Relaxed crystal structures

Ca2YN2 (P-3m1), relaxed in r2SCAN:
{"group": "P-3m1", "cell": {"a": 3.523, "c": 9.274}, "sites": [["Y", "1a", 0, 0, 0], ["N", "2d", "1/3", "2/3", 0.1516], ["Ca", "2d", "2/3", "1/3", 0.2871]]}

Sr2YN2 (P-3m1), relaxed in r2SCAN:
{"group": "P-3m1", "cell": {"a": 3.631, "c": 9.854}, "sites": [["Y", "1a", 0, 0, 0], ["N", "2d", "1/3", "2/3", 0.1402], ["Sr", "2d", "2/3", "1/3", 0.2833]]}

Sr4YN3 (R-3m), relaxed in r2SCAN:
{"group": "R-3m", "cell": {"a": 3.696, "c": 50.611}, "sites": [["Y", "3a", 0, 0, 0], ["N", "3b", 0, 0, 0.5], ["N", "6c", 0, 0, 0.3062], ["Sr", "6c", 0, 0, 0.1942], ["Sr", "6c", 0, 0, 0.388]]}

Ca2ZrN2 (P-3m1), relaxed in r2SCAN:
{"group": "P-3m1", "cell": {"a": 3.356, "c": 8.895}, "sites": [["Zr", "1a", 0, 0, 0], ["N", "2d", "1/3", "2/3", 0.1401], ["Ca", "2d", "2/3", "1/3", 0.3023]]}

Ba4YN3 (R-3m), relaxed in r2SCAN:
{"group": "R-3m", "cell": {"a": 3.78, "c": 55.058}, "sites": [["Y", "3a", 0, 0, 0], ["N", "3b", 0, 0, 0.5], ["N", "6c", 0, 0, 0.3088], ["Ba", "6c", 0, 0, 0.1946], ["Ba", "6c", 0, 0, 0.3858]]}

Sr2Y2N3 (R-3m), relaxed in r2SCAN:
{"group": "R-3m", "cell": {"a": 3.57, "c": 38.036}, "sites": [["N", "3a", 0, 0, 0], ["Sr", "6c", 0, 0, 0.1107], ["N", "6c", 0, 0, 0.2601], ["Y", "6c", 0, 0, 0.3699]]}

Sr6Y2ZrN6 (P-31m), relaxed in r2SCAN:
{"group": "P-31m", "cell": {"a": 6.188, "c": 9.651}, "sites": [["Zr", "1a", 0, 0, 0], ["Y", "2c", "1/3", "2/3", 0], ["N", "6k", 0.3161, 0, 0.1345], ["Sr", "6k", 0.6666, 0, 0.2916]]}

Sr2YN2 (R-3m), relaxed in r2SCAN:
{"group": "R-3m", "cell": {"a": 3.63, "c": 29.603}, "sites": [["Y", "3a", 0, 0, 0], ["N", "6c", 0, 0, 0.38], ["Sr", "6c", 0, 0, 0.239]]}

Sr2YN2 (Pmmn), relaxed in r2SCAN:
{"group": "Pmmn", "origin": 2, "cell": {"a": 3.595, "b": 5.169, "c": 12.268}, "sites": [["Y", "2b", 0.25, 0.75, 0.0717], ["N", "2a", 0.25, 0.25, 0.0581], ["N", "2a", 0.25, 0.25, 0.7766], ["Sr", "2b", 0.25, 0.75, 0.7977], ["Sr", "2b", 0.25, 0.75, 0.3636]]}
